Relaxed surfaces of Ga4SnO7 (Pmn21)

Miller indices refer to the conventional cell with roughly a = 13.2 Å, b = 5.4 Å, c = 5.2 Å. A slab's termination, or an adsorbate's site, needn't be the most stable one. Unless it was free, the lattice is the bulk crystal's, which may come from another functional.

A (210) slab (24 Ga, 42 O and 6 Sn atoms), relaxed in r2SCAN with the first 24 atoms held:
72
Lattice="5.0652 0 0 0 16.7738 0 0 0 26.0605" pbc="T T F"
O 2.04 3.252 11.269
O 4.247 9.918 11.349
Ga 5.062 11.616 11.255
O 1.764 11.359 11.412
Ga 2.435 1.48 11.669
O 4.247 1.038 11.756
Ga 2.435 9.748 11.766
O 1.992 6.115 12.327
Sn 3.305 14.509 12.335
O 4.573 12.76 12.632
Ga 2.529 4.383 12.657
O 4.297 4.18 12.879
O 1.764 0.821 13.181
Ga 5.062 0.618 13.404
O 2.04 9.015 13.429
Sn 0.773 7.266 13.725
O 4.524 15.66 13.734
O 1.714 3.963 14.305
Ga 4.968 12.027 14.294
Ga 4.968 3.521 14.391
O 4.297 10.416 14.649
O 1.714 11.857 14.711
O 4.573 1.749 14.791
Ga 2.529 10.159 14.806
O 1.759 6.045 6.794
O 1.872 0.018 7.295
O 4.328 14.325 7.754
Ga 2.656 4.926 7.871
Ga 0.448 6.604 7.898
Ga 3.067 15.662 8.013
O 4.421 5.117 8.141
Sn 3.147 12.532 8.174
O 1.989 3.191 8.302
Ga 2.31 1.407 8.388
O 4.964 8.237 8.393
O 3.966 0.448 8.759
O 2.098 14.238 8.947
Ga 0.328 14.157 9.308
O 1.673 5.657 9.459
O 4.666 12.474 9.656
Sn 0.424 3.881 9.825
O 1.622 0.814 10.093
Ga 4.958 8.486 10.186
Ga 4.961 0.224 10.269
O 1.717 8.462 10.644
Ga 2.508 6.764 10.698
O 4.806 15.204 10.688
O 4.268 6.991 10.928
O 1.736 14.784 15.132
O 2.274 6.571 15.373
O 4.249 13.313 15.416
Ga 5.04 15.011 15.362
Ga 2.428 4.777 15.792
Ga 2.426 13.289 15.875
O 4.154 4.187 15.967
Sn 2.957 1.121 16.236
O 2.134 9.301 16.405
O 4.205 16.118 16.602
Ga 2.86 7.618 16.752
O 4.631 7.537 17.114
O 1.434 4.554 17.301
Ga 4.843 3.595 17.673
O 2.431 13.538 17.668
O 4.522 1.81 17.759
Sn 0.615 9.243 17.887
O 1.888 16.658 17.92
Ga 0.534 6.113 18.047
Ga 0.124 0.075 18.189
Ga 2.981 15.171 18.162
O 1.795 7.45 18.306
O 4.405 4.983 18.766
O 4.292 15.73 19.266

A (100) slab (16 Ga, 28 O and 4 Sn atoms), relaxed in r2SCAN:
48
Lattice="5.3287 0 0 0 10.1303 0 0 0 27.233" pbc="T T F"
O 1.769 3.246 7.187
Sn 3.275 4.498 7.357
Ga 0.862 2.597 8.58
O 4.445 7.76 8.695
O 4.434 3.255 8.767
O 1.532 5.818 8.83
O 0.789 0.849 8.992
Ga 0.803 7.442 8.956
O 1.918 8.457 9.98
O 1.873 3.282 10.12
Ga 3.638 2.634 10.312
Ga 3.595 7.659 10.303
Ga 1.682 0.169 10.358
Ga 1.783 5.066 10.503
O 3.409 0.818 10.638
O 3.442 5.852 10.809
O 4.368 8.37 11.742
O 4.303 3.247 11.862
Ga 4.431 0.011 11.993
O 0.902 0.471 12.038
O 0.871 5.575 12.023
Ga 4.437 5.011 12.15
O 3.596 0.532 13.553
Sn 1.793 1.739 13.569
O 3.596 5.597 13.68
Sn 1.793 6.804 13.664
Ga 4.437 10.076 15.082
O 0.871 0.51 15.21
Ga 4.431 5.076 15.24
O 0.902 5.536 15.194
O 4.303 8.312 15.371
O 4.368 3.305 15.491
O 3.442 0.787 16.424
O 3.409 5.883 16.595
Ga 1.783 0.001 16.73
Ga 3.595 2.594 16.93
Ga 1.682 5.234 16.875
Ga 3.638 7.699 16.921
O 1.873 8.347 17.113
O 1.918 3.392 17.253
O 0.789 5.914 18.241
Ga 0.803 2.377 18.277
O 1.532 0.752 18.403
O 4.445 2.695 18.537
O 4.434 8.32 18.466
Ga 0.862 7.662 18.653
Sn 3.275 9.563 19.876
O 1.769 8.311 20.046

A (101) slab (24 Ga, 42 O and 6 Sn atoms), relaxed in r2SCAN with the first 26 atoms held:
72
Lattice="5.3287 0 0 0 13.9081 0 0 0 28.4319" pbc="T T F"
O 4.378 2.921 11.857
O 0.95 9.875 11.857
O 1.914 4.534 12.434
O 3.415 11.488 12.434
Sn 1.764 0.641 12.621
Sn 3.564 7.595 12.621
Ga 3.629 4.045 13.017
Ga 1.7 10.999 13.017
O 4.446 5.7 13.241
O 0.882 12.654 13.241
Ga 0.908 5.514 13.692
Ga 4.421 12.468 13.692
O 3.576 0.197 13.756
O 1.753 7.151 13.756
O 0.882 1.612 14.361
O 4.446 8.566 14.361
O 3.415 3.016 14.56
O 1.914 9.97 14.56
Ga 4.421 1.442 14.82
Ga 0.908 8.396 14.82
O 0.95 4.593 15.23
O 4.378 11.547 15.23
Ga 1.7 2.98 15.32
Ga 3.629 9.934 15.32
O 4.378 1.077 16.575
O 0.95 8.031 16.575
O 3.497 4.331 7.344
Sn 2.067 2.926 7.696
Sn 3.216 8.939 7.737
O 2.111 6.973 7.8
O 3.303 13.316 7.913
Ga 3.503 5.846 8.256
O 4.529 7.385 8.462
O 0.611 0.658 8.585
Ga 1.712 13.224 8.639
Ga 4.219 0.482 9.093
O 3.486 2.177 9.142
Ga 0.898 7.422 9.109
O 1.556 9.157 9.062
O 0.871 3.768 9.524
O 4.292 10.504 9.644
O 3.489 5.049 10.023
O 1.683 11.937 9.953
Ga 4.459 3.424 10.083
Ga 0.702 10.338 10.133
Ga 1.732 4.966 10.617
Ga 3.495 11.845 10.551
O 1.052 6.622 10.718
O 4.002 13.563 10.726
Sn 1.853 12.171 16.928
O 1.981 2.757 17.219
O 3.38 9.795 17.168
Ga 3.76 2.519 17.661
Ga 1.754 9.063 17.734
Sn 3.712 6.16 17.843
O 4.641 4.03 18.018
O 0.875 10.67 18.083
Ga 4.504 13.784 18.065
O 3.598 12.242 18.27
O 0.939 13.576 18.512
Ga 1.048 3.805 18.578
Ga 4.411 10.558 18.568
O 2.37 7.875 18.942
O 3.571 1.182 19.034
O 1.993 5.282 18.992
Ga 1.763 1.081 19.266
O 4.822 6.811 19.694
O 0.963 2.506 19.86
Ga 1.295 6.705 20.036
O 4.241 9.753 20.149
Ga 3.593 8.103 20.43
O 2.333 7.242 21.426

A (111) slab (24 Ga, 42 O and 6 Sn atoms), relaxed in r2SCAN with the first 30 atoms held:
72
Lattice="7.352 0 0 3.4897 13.4632 0 0 0 25.3724" pbc="T T F"
Ga 1.299 2.742 10.6
O 6.454 12.898 10.672
O 5.307 4.513 10.864
O 8.57 7.98 11.043
O 3.039 2.328 11.168
Ga 6.696 11.145 11.185
O 5.307 7.474 11.703
Ga 4.442 9.111 11.879
Ga 3.207 0.659 12.029
O 8.331 10.913 12.033
O 7.558 2.725 12.114
Sn 9.843 12.478 12.154
O 5.448 10.516 12.308
Ga 6.268 4.072 12.389
Ga 8.651 9.12 12.408
O 4.841 0.411 12.873
O 7.251 5.508 12.996
O 3.039 9.174 13.109
Ga 6.268 7.049 13.233
O 1.958 0.605 13.315
Sn 2.051 5.409 13.347
O 5.081 3.427 13.568
Ga 0.953 2.026 13.687
O 7.558 8.341 13.705
Ga 5.161 1.741 14.132
O 10.316 11.897 14.204
O 1.817 3.512 14.396
O 5.081 6.979 14.575
O 6.901 1.327 14.7
Ga 3.207 10.143 14.717
O 6.517 0.253 7.291
O 5.851 9.184 7.396
O 8.319 11.252 7.382
Ga 9.883 11.954 7.624
Ga 7.536 9.674 7.945
O 8.914 8.536 8.091
O 4.144 11.623 8.426
O 3.659 3.714 8.612
Sn 5.851 13.194 8.632
Ga 4.921 9.936 8.737
Ga 6.675 1.167 8.773
Ga 2.53 4.97 9.152
O 1.008 1.305 9.424
O 3.342 6.529 9.455
O 6.577 10.393 9.538
Ga 2.325 8.11 9.634
O 8.363 4.36 9.831
Sn 5.532 6.41 9.841
O 5.469 1.598 9.948
Ga 4.43 3.046 10.104
O 3.823 9.222 10.076
Sn 6.269 11.543 14.916
O 1.994 6.5 15.112
O 4.962 9.962 15.323
Ga 8.378 8.099 15.487
O 4.092 1.624 15.643
Ga 10.589 13.141 15.565
O 9.189 9.667 15.7
Ga 3.709 6.298 15.811
Ga 2.885 3.078 15.892
O 5.003 12.806 16.037
Ga 5.414 8.283 16.099
O 3.948 4.537 16.307
O 7.051 7.927 16.642
O 1.61 2.297 16.925
O 4.039 7.57 17.01
O 9.695 13.227 17.069
Ga 2.125 0.625 17.214
Sn 5.873 4.285 17.339
Ga 4.929 0.956 17.432
O 3.5 0.096 18.142
O 5.357 2.581 18.071
